Relaxed structures from a DFT study of atomic N adsorbed on amorphous SiO2 with 4.1 Si-CH3 per nm²

They can include metastable forms and reference structures, such as a clean host or a free molecule. Learned potentials proposed many of the starting structures, and made any amorphous part.

A slab (C6H24NO54Si29, net moment 1 μB), relaxed in r2SCAN+rVV10 with the first 34 atoms held:
114
Lattice="12.0481 0 0 -0.1842 12.0409 0 0 0 28" pbc="T T F"
H 6.495 8.504 5
H 1.397 2.37 5.221
H 5.891 4.253 5.189
H 11.44 11.547 5.236
O 0.269 11.591 5.618
O 0.771 2.226 5.933
O 8.161 3.645 6.092
H 10.633 4.226 6.212
Si 6.606 3.958 6.436
Si 6.571 8.685 6.449
Si 0.771 0.764 6.654
O 7.192 10.182 6.744
H 2.94 4.14 6.884
Si 9.444 3.98 7.027
O 5.941 2.668 7.147
O 7.549 7.546 7.092
O 5.076 8.57 7.086
O 2.237 0.405 7.21
O 6.488 5.182 7.481
O 9.145 0.083 7.704
O 11.695 0.874 7.784
O 9.067 5.368 7.81
O 3.884 10.753 7.875
O 9.703 2.679 7.951
Si 7.654 6.183 7.968
Si 7.948 10.878 8
Si 3.326 0.06 8.346
Si 10.2 1.178 8.301
Si 4.285 9.267 8.312
O 8.806 9.659 8.647
O 2.967 8.441 8.835
O 6.863 11.426 9.101
O 5.329 9.28 9.562
O 2.308 11.819 9.685
Si 2.962 4.293 8.344
O 2.962 5.888 8.492
O 4.473 1.16 8.66
Si 5.346 2.524 8.658
O 4.332 3.728 8.988
O 1.736 3.614 9.182
O 7.337 6.467 9.528
Si 2.854 7.029 9.601
O 6.531 2.659 9.767
O 10.285 1.058 9.903
Si 9.263 9.497 10.191
O 1.443 6.809 10.373
O 10.789 9.951 10.376
O 4.164 7.028 10.572
O 11.692 3.179 10.679
Si 1.262 3.304 10.707
O 9.027 8.006 10.733
Si 7.128 11.467 10.712
O 9.007 3.114 10.908
Si 4.98 8.407 10.916
Si 10.402 2.251 10.997
Si 7.517 2.452 11.038
Si 7.694 7.112 10.964
Si 2.045 0.307 11.135
O 7.82 0.882 11.134
O 8.328 10.465 11.073
O 1.992 1.936 11.23
O 0.359 11.821 11.325
O 6.424 7.992 11.516
O 1.65 4.56 11.691
Si 11.593 10.478 11.667
O 5.921 11.122 11.729
Si 1.19 6.124 11.827
O 3.95 9.239 11.845
O 0.552 9.271 12.034
O 8.034 6.024 12.085
O 2.804 11.659 12.26
O 10.653 1.599 12.445
O 11.732 6.195 12.44
O 6.86 2.867 12.467
O 2.003 7.118 12.85
Si 3.4 10.302 12.941
O 10.598 10.949 12.868
Si 1.244 8.51 13.292
H 8.751 3.564 13.358
H 10.296 4.301 13.352
Si 6.019 11.186 13.388
Si 10.506 0.389 13.514
Si 8.53 5.957 13.647
H 8.248 10.079 13.591
O 6.146 0.696 13.815
O 8.866 0.396 13.877
Si 6.92 2.094 13.931
C 9.332 4.32 13.863
O 9.728 7.052 13.942
H 6.857 9.042 13.882
O 2.302 9.561 13.882
O 4.588 10.655 13.941
Si 11.309 6.703 13.971
C 7.273 10.033 14.063
O 0.06 8.1 14.305
N 8.576 1.627 14.453
H 6.198 5.85 14.455
H 0.582 0.718 14.657
C 7.117 6.341 14.774
H 6.935 7.414 14.798
H 5.272 3.623 14.915
H 9.481 4.017 14.897
C 11.583 0.674 14.967
H 11.828 4.462 14.958
H 7.387 10.168 15.14
C 6.171 3.111 15.26
C 11.891 5.505 15.258
H 11.326 1.61 15.463
H 0.887 5.734 15.479
H 6.86 3.853 15.658
H 11.299 11.899 15.686
H 7.337 6.034 15.799
H 5.89 2.441 16.075
H 11.328 5.628 16.186

A slab (C6H24NO54Si29, net moment 1 μB), relaxed in r2SCAN+rVV10 with the first 34 atoms held:
114
Lattice="12.0481 0 0 -0.1842 12.0409 0 0 0 28" pbc="T T F"
H 6.495 8.504 5
H 1.397 2.37 5.221
H 5.891 4.253 5.189
H 11.44 11.547 5.236
O 0.269 11.591 5.618
O 0.771 2.226 5.933
O 8.161 3.645 6.092
H 10.633 4.226 6.212
Si 6.606 3.958 6.436
Si 6.571 8.685 6.449
Si 0.771 0.764 6.654
O 7.192 10.182 6.744
H 2.94 4.14 6.884
Si 9.444 3.98 7.027
O 5.941 2.668 7.147
O 7.549 7.546 7.092
O 5.076 8.57 7.086
O 2.237 0.405 7.21
O 6.488 5.182 7.481
O 9.145 0.083 7.704
O 11.695 0.874 7.784
O 9.067 5.368 7.81
O 3.884 10.753 7.875
O 9.703 2.679 7.951
Si 7.654 6.183 7.968
Si 7.948 10.878 8
Si 3.326 0.06 8.346
Si 10.2 1.178 8.301
Si 4.285 9.267 8.312
O 8.806 9.659 8.647
O 2.967 8.441 8.835
O 6.863 11.426 9.101
O 5.329 9.28 9.562
O 2.308 11.819 9.685
Si 2.973 4.303 8.331
O 2.809 5.861 8.643
O 4.451 1.184 8.659
Si 5.338 2.537 8.66
O 1.782 3.448 9.038
O 4.362 3.782 8.968
O 7.358 6.46 9.537
Si 2.841 7.076 9.689
O 6.483 2.646 9.813
O 10.264 1.031 9.903
Si 9.248 9.514 10.2
O 11.662 3.164 10.381
Si 1.217 3.167 10.519
O 10.723 10.085 10.458
O 1.509 7.006 10.596
O 4.204 7.05 10.583
O 9.074 8.003 10.703
Si 7.108 11.466 10.711
O 8.986 3.153 10.78
Si 10.384 2.316 10.886
Si 5.006 8.429 10.941
Si 7.536 2.44 11.025
Si 7.738 7.118 10.966
Si 2.063 0.283 11.145
O 7.869 0.869 11.094
O 8.235 10.395 11.086
O 1.977 1.913 11.191
O 0.383 11.838 11.425
N 1.392 4.589 11.523
O 6.462 7.999 11.516
O 5.902 11.188 11.749
Si 11.416 10.655 11.802
O 3.982 9.257 11.895
O 8.131 6.061 12.101
Si 1.318 6.325 12.081
O 2.911 11.715 12.222
O 2.423 4.977 12.336
O 10.737 1.856 12.378
O 0.2 9.403 12.367
O 7.046 2.805 12.53
O 11.894 6.274 12.798
O 10.354 11.307 12.855
O 2.006 7.484 13.026
Si 3.427 10.357 12.964
H 8.965 3.578 13.285
H 10.473 4.42 13.285
Si 6.043 11.212 13.409
Si 10.314 0.764 13.505
Si 1.127 8.751 13.521
Si 8.626 5.955 13.665
H 7.219 9.135 13.711
H 8.386 10.442 13.735
C 9.517 4.344 13.805
O 6.229 0.711 13.883
O 8.768 1.104 13.874
Si 7.327 1.887 13.886
O 2.221 9.855 13.931
O 4.63 10.661 13.971
O 9.757 7.092 14.071
C 7.391 10.155 14.059
Si 11.35 6.818 14.265
H 6.336 5.529 14.44
H 6.761 7.229 14.6
O 0.077 8.226 14.637
H 0.379 0.777 14.736
C 7.136 6.212 14.728
H 9.705 4.027 14.829
C 11.376 0.927 14.994
H 7.353 10.154 15.151
H 11.813 4.606 15.307
H 11.272 1.914 15.448
C 7.051 2.829 15.438
H 6.031 3.217 15.445
H 7.733 3.652 15.619
C 11.804 5.647 15.624
H 11.108 0.178 15.742
H 7.351 6.07 15.789
H 0.759 5.903 15.971
H 7.136 2.121 16.266
H 11.129 5.741 16.477

A slab (C6H24NO54Si29, net moment 1 μB), relaxed in r2SCAN+rVV10 with the first 34 atoms held:
114
Lattice="12.0481 0 0 -0.1842 12.0409 0 0 0 28" pbc="T T F"
H 6.495 8.504 5
H 1.397 2.37 5.221
H 5.891 4.253 5.189
H 11.44 11.547 5.236
O 0.269 11.591 5.618
O 0.771 2.226 5.933
O 8.161 3.645 6.092
H 10.633 4.226 6.212
Si 6.606 3.958 6.436
Si 6.571 8.685 6.449
Si 0.771 0.764 6.654
O 7.192 10.182 6.744
H 2.94 4.14 6.884
Si 9.444 3.98 7.027
O 5.941 2.668 7.147
O 7.549 7.546 7.092
O 5.076 8.57 7.086
O 2.237 0.405 7.21
O 6.488 5.182 7.481
O 9.145 0.083 7.704
O 11.695 0.874 7.784
O 9.067 5.368 7.81
O 3.884 10.753 7.875
O 9.703 2.679 7.951
Si 7.654 6.183 7.968
Si 7.948 10.878 8
Si 3.326 0.06 8.346
Si 10.2 1.178 8.301
Si 4.285 9.267 8.312
O 8.806 9.659 8.647
O 2.967 8.441 8.835
O 6.863 11.426 9.101
O 5.329 9.28 9.562
O 2.308 11.819 9.685
Si 3 4.306 8.334
O 3.002 5.901 8.472
O 4.469 1.164 8.658
Si 5.357 2.517 8.666
O 4.367 3.743 8.986
O 1.78 3.637 9.172
O 7.329 6.455 9.527
Si 2.854 7.028 9.589
O 6.514 2.621 9.813
O 10.332 1.085 9.901
Si 9.221 9.484 10.205
O 1.424 6.806 10.325
O 10.7 10.046 10.443
O 11.708 3.269 10.578
O 4.148 7.029 10.582
Si 1.279 3.34 10.686
O 9.041 7.973 10.717
Si 7.103 11.455 10.711
O 9.016 3.142 10.82
Si 10.438 2.334 10.931
Si 4.98 8.399 10.917
Si 7.57 2.407 11.027
Si 7.701 7.087 10.963
Si 2.025 0.32 11.13
O 7.923 0.839 11.066
O 8.202 10.355 11.093
O 1.975 1.956 11.213
O 0.335 11.863 11.351
O 6.423 7.961 11.513
O 1.645 4.594 11.687
O 5.882 11.22 11.742
Si 1.167 6.158 11.795
O 3.967 9.249 11.848
Si 11.454 10.617 11.751
O 8.054 5.987 12.071
O 0.334 9.372 12.202
O 2.788 11.661 12.249
O 10.735 1.78 12.408
O 11.699 6.213 12.395
O 7.05 2.725 12.536
O 1.939 7.209 12.784
Si 3.382 10.306 12.934
O 10.412 11.204 12.866
H 10.379 4.315 13.147
H 8.906 3.451 13.317
Si 1.164 8.555 13.327
Si 5.995 11.189 13.404
Si 10.316 0.662 13.505
Si 8.566 5.852 13.624
H 7.113 9.075 13.697
H 8.317 10.351 13.711
O 8.756 0.975 13.849
C 9.476 4.251 13.755
O 6.207 0.671 13.927
Si 7.343 1.811 13.894
Si 11.315 6.675 13.94
O 2.27 9.58 13.87
O 4.566 10.658 13.945
O 9.727 6.979 13.967
C 7.316 10.089 14.042
O 0.047 8.043 14.38
H 6.307 5.441 14.486
H 6.745 7.141 14.614
H -0.064 4.522 14.677
C 7.12 6.123 14.736
H 0.355 0.735 14.782
H 9.754 3.996 14.776
C 11.341 0.836 15.02
N 11.931 5.476 14.996
H 7.288 10.092 15.134
H 11.186 1.807 15.495
C 7.118 2.751 15.457
H 6.105 3.158 15.484
H 7.817 3.558 15.645
H 11.091 0.062 15.749
H 7.378 5.988 15.788
H 7.197 2.03 16.275
C 0.084 5.643 16.362
H 0.128 6.651 16.744
H 0.507 4.824 16.922
